Relaxed structures from a DFT study of the aqueous cleavage of the Si-O bond of Si(OH)3-OSi(OH)F2 (a cluster model of SiO2) by OH⁻; 3 further explicit waters

They can include metastable forms and fragments. Learned potentials proposed many of the starting structures.

The reactants' complex (2 F, 11 H, 9 O and 2 Si atoms, charge -1, singlet), relaxed in B3LYP-D4 in a continuum of water:
24
pbc="F F F"
O 1.198 -0.856 1.561
Si 0.776 -2.056 0.652
F -0.431 -2.938 1.271
F 1.94 -3.169 0.482
O 0.3 -1.703 -0.864
Si 0.177 -0.507 -1.976
O -1.013 0.519 -1.544
O 1.593 0.279 -2.141
O -0.228 -1.151 -3.424
O -0.766 0.757 2.261
O -0.185 2.626 0.271
O -2.592 -0.185 0.468
O 2.289 1.254 0.264
H -0.88 0.793 3.222
H -1.665 0.23 -0.84
H 1.961 0.675 -1.3
H 0.411 -1.726 -3.87
H 0.002 0.132 2.083
H -0.447 2.11 1.066
H -0.484 2.06 -0.468
H -3.42 0.318 0.5
H -2.041 0.165 1.214
H 1.543 1.892 0.311
H 1.962 0.48 0.8

The products' complex (2 F, 11 H, 9 O and 2 Si atoms, charge -1, singlet), relaxed in B3LYP-D4 in a continuum of water:
24
pbc="F F F"
O -2.007 -0.449 1.871
Si -1.835 -1.798 0.982
F -2.151 -2.983 2.04
F -3.117 -1.899 -0.011
O -0.493 -2.013 0.198
Si 2.28 0.356 0.6
O 1.539 1.64 1.292
O 1.732 -1.075 1.151
O 3.84 0.56 1.069
O 2.199 0.423 -1.037
O 0.023 -0.829 -2.057
O -1.112 1.824 0.759
O -1.5 1.416 -1.863
H -1.687 0.41 1.484
H 0.573 1.757 1.11
H 0.862 -1.45 0.792
H 4.486 -0.105 0.79
H 1.454 -0.051 -1.488
H 0.049 -1.442 -2.806
H -0.228 -1.367 -1.24
H -1.571 2.63 1.041
H -1.27 1.742 -0.224
H -0.964 0.601 -2.034
H -1.1 2.103 -2.419

An intermediate (2 F, 11 H, 9 O and 2 Si atoms, charge -1, singlet), relaxed in B3LYP-D4 in a continuum of water:
24
pbc="F F F"
O 1.047 -2.717 0.945
Si -0.472 -2.587 1.47
F -1.379 -3.559 0.559
F -0.56 -3.322 2.905
O -1.08 -1.136 1.616
Si -1.314 0.299 0.579
O -2.842 0.539 1.245
O -1.026 -0.671 -0.77
O -1.554 1.696 -0.491
O 0.022 1.017 1.353
O 0.487 2.312 -2.107
O 2.28 -0.419 0.688
O 2.282 0.253 -1.976
H 1.572 -1.863 0.821
H -3.047 -0.111 1.932
H -1.093 -0.192 -1.608
H -1.988 2.453 -0.074
H 0.197 1.91 1.023
H -0.295 2.119 -1.516
H 0.114 2.408 -2.996
H 2.342 -0.197 -0.274
H 1.542 0.154 1.01
H 3.127 0.611 -2.285
H 1.64 1.006 -2.049
